Relaxed structures: Pm-3m PbTiO3(110) on P21/c LaTaO4(001)

2 cells of PbTiO3(110) on 1 of LaTaO4(001), with [1-10] along [010]; the film is strained by +0.1% and −3.1% in the plane and +1.3% along its normal. The learned potential PET-MAD placed the film on the substrate, for up to three pairs of terminations. DFT then relaxed up to 6 Å on each side of the interface, with the rest of the substrate held and the rest of the film rigid, and the same atoms of each slab alone.

The interface (10 La, 82 O, 14 Pb, 10 Ta and 14 Ti atoms), relaxed in r2SCAN+rVV10:
130
Lattice="5.5612 0 0 0 7.6174 0 0 0 53.76" pbc="T T F"
O 4.674 6.213 7.44
La 1.226 5.047 7.819
O 2.657 2.759 8.001
O 0.158 3.07 8.3
O 2.252 7.516 8.378
Ta 1.396 1.602 8.734
Ta 4.119 6.748 9.117
O 5.136 0.768 9.242
O 2.813 5.225 9.507
O 5.516 5.518 9.761
La 4.088 3.267 9.992
O 1.989 1.871 10.472
O 3.739 7.113 11.256
La 1.544 5.932 11.558
O 0.052 3.439 11.845
O 2.677 3.899 12.11
O 0.508 0.638 12.44
Ta 1.48 2.319 12.425
O 3.252 1.579 13.048
Ta 4.26 7.521 13.119
O 5.469 5.933 13.362
O 2.836 6.33 13.601
La 4.29 3.959 13.913
O 0.921 2.684 14.251
O 4.64 0.298 15.044
La 1.271 6.64 15.382
O 2.725 4.269 15.694
O 0.092 4.666 15.933
O 2.31 1.403 16.247
Ta 1.301 3.078 16.177
Ta 4.082 0.676 16.941
O 5.09 2.352 16.87
O 2.873 6.706 17.184
O 5.506 7.103 17.423
La 4.052 4.732 17.735
O 1.86 3.456 18.073
O 3.702 1.071 18.866
La 1.509 7.413 19.204
O 0.056 5.042 19.516
O 2.689 5.439 19.755
Ta 1.479 3.851 19.999
O 0.471 2.175 20.069
O 3.271 3.123 20.706
Ta 4.254 1.441 20.753
O 5.462 7.485 21.001
O 2.82 0.283 21.25
La 4.3 5.486 21.55
O 0.93 4.231 21.871
O 4.64 1.783 22.744
La 1.272 0.548 23.057
O 2.71 5.861 23.319
O 0.046 6.232 23.538
Ta 1.296 4.637 23.843
O 2.343 2.998 23.933
O 5.065 3.903 24.431
Ta 4.127 2.209 24.602
O 2.864 0.686 24.905
O 5.502 1.007 25.199
La 4.003 6.146 25.32
O 1.698 5.157 25.639
O 3.753 2.878 26.539
Pb 1.713 1.408 26.794
O 2.853 7.131 27.333
O 4.744 5.31 27.706
Pb 1.558 5.14 27.977
Ti 4.394 3.02 28.32
O 4.708 1.206 28.385
Ti 4.283 7.003 28.535
O 3.087 3.211 29.509
O 0.297 3.324 29.572
O 0.431 6.772 29.608
O 3.231 6.789 29.951
O 1.767 1.225 31.032
Ti 1.506 3.117 30.97
Ti 1.54 6.919 31.038
O 1.802 4.987 31.237
Pb 4.267 4.97 31.245
Pb 4.24 1.215 31.265
O 0.333 3.074 32.474
O 3.149 3.061 32.483
O 0.303 6.937 32.486
O 3.096 6.967 32.577
Pb 1.686 1.198 33.914
O 4.474 1.201 33.916
Ti 4.47 3.104 33.915
Pb 1.686 5.007 33.914
O 4.474 5.009 33.916
Ti 4.47 6.913 33.915
O 0.299 3.109 35.322
O 3.078 3.104 35.323
O 0.299 6.918 35.322
O 3.078 6.913 35.323
O 1.693 1.201 36.731
Pb 4.467 1.198 36.729
Ti 1.69 3.104 36.73
O 1.693 5.009 36.731
Pb 4.467 5.007 36.729
Ti 1.69 6.913 36.73
O 0.298 3.104 38.138
O 3.08 3.109 38.137
O 0.298 6.913 38.138
O 3.08 6.918 38.137
Pb 1.686 1.198 39.544
O 4.474 1.201 39.546
Ti 4.47 3.104 39.545
Pb 1.686 5.007 39.544
O 4.474 5.009 39.546
Ti 4.47 6.913 39.545
O 0.299 3.109 40.953
O 3.078 3.104 40.953
O 0.299 6.918 40.953
O 3.078 6.913 40.953
Pb 4.208 1.203 42.281
Pb 4.208 5.011 42.281
O 1.753 1.203 42.368
Ti 1.498 3.108 42.419
O 1.753 5.012 42.368
Ti 1.498 6.917 42.419
O 3.156 3.106 43.679
O 3.156 6.915 43.679
O 0.389 3.109 43.881
O 0.389 6.918 43.881
Pb 1.435 1.203 45.242
Ti 4.085 3.108 45.245
Pb 1.435 5.012 45.242
Ti 4.085 6.917 45.245
O 4.613 1.206 45.467
O 4.613 5.015 45.467
O 2.73 3.108 46.325
O 2.73 6.917 46.325

The strained slab of Pm-3m PbTiO3(110) alone (42 O, 14 Pb and 14 Ti atoms), relaxed in r2SCAN+rVV10:
70
Lattice="5.5612 0 0 0 7.6174 0 0 0 33.6" pbc="T T F"
Pb 1.529 5.023 6.976
O 2.853 3.374 7.489
O 2.853 6.673 7.489
O 4.579 1.215 8.369
O 4.851 5.024 8.448
Pb 1.422 1.215 8.727
Ti 4.201 3.193 8.685
Ti 4.201 6.854 8.684
O 0.401 3.017 9.939
O 0.401 7.03 9.939
O 3.203 3.151 10.156
O 3.203 6.896 10.156
O 1.833 1.214 11.405
Ti 1.524 3.143 11.381
Ti 1.524 6.903 11.381
O 1.758 5.023 11.51
Pb 4.26 1.214 11.568
Pb 4.246 5.023 11.578
O 0.327 3.097 12.846
O 0.327 6.949 12.846
O 3.125 3.122 12.887
O 3.125 6.925 12.887
Pb 1.685 1.212 14.273
O 4.472 1.214 14.275
Ti 4.468 3.118 14.274
Pb 1.685 5.02 14.273
O 4.472 5.022 14.275
Ti 4.468 6.926 14.274
O 0.297 3.122 15.681
O 3.076 3.118 15.682
O 0.297 6.931 15.681
O 3.076 6.926 15.682
O 1.691 1.214 17.09
Pb 4.465 1.212 17.089
Ti 1.688 3.118 17.09
O 1.691 5.022 17.09
Pb 4.465 5.02 17.089
Ti 1.688 6.926 17.09
O 0.296 3.118 18.497
O 3.078 3.122 18.497
O 0.296 6.926 18.497
O 3.078 6.931 18.497
Pb 1.685 1.212 19.904
O 4.472 1.214 19.906
Ti 4.468 3.118 19.905
Pb 1.685 5.02 19.904
O 4.472 5.022 19.906
Ti 4.468 6.926 19.905
O 0.297 3.122 21.312
O 3.076 3.118 21.313
O 0.297 6.931 21.312
O 3.076 6.926 21.313
Pb 4.206 1.216 22.641
Pb 4.206 5.024 22.641
O 1.751 1.216 22.727
O 1.751 5.025 22.727
Ti 1.496 3.121 22.778
Ti 1.496 6.93 22.778
O 3.154 3.119 24.038
O 3.154 6.928 24.038
O 0.387 3.122 24.24
O 0.387 6.931 24.24
Pb 1.433 1.216 25.602
Ti 4.083 3.121 25.604
Pb 1.433 5.025 25.602
Ti 4.083 6.93 25.604
O 4.612 1.219 25.827
O 4.612 5.028 25.827
O 2.728 3.121 26.685
O 2.728 6.93 26.685
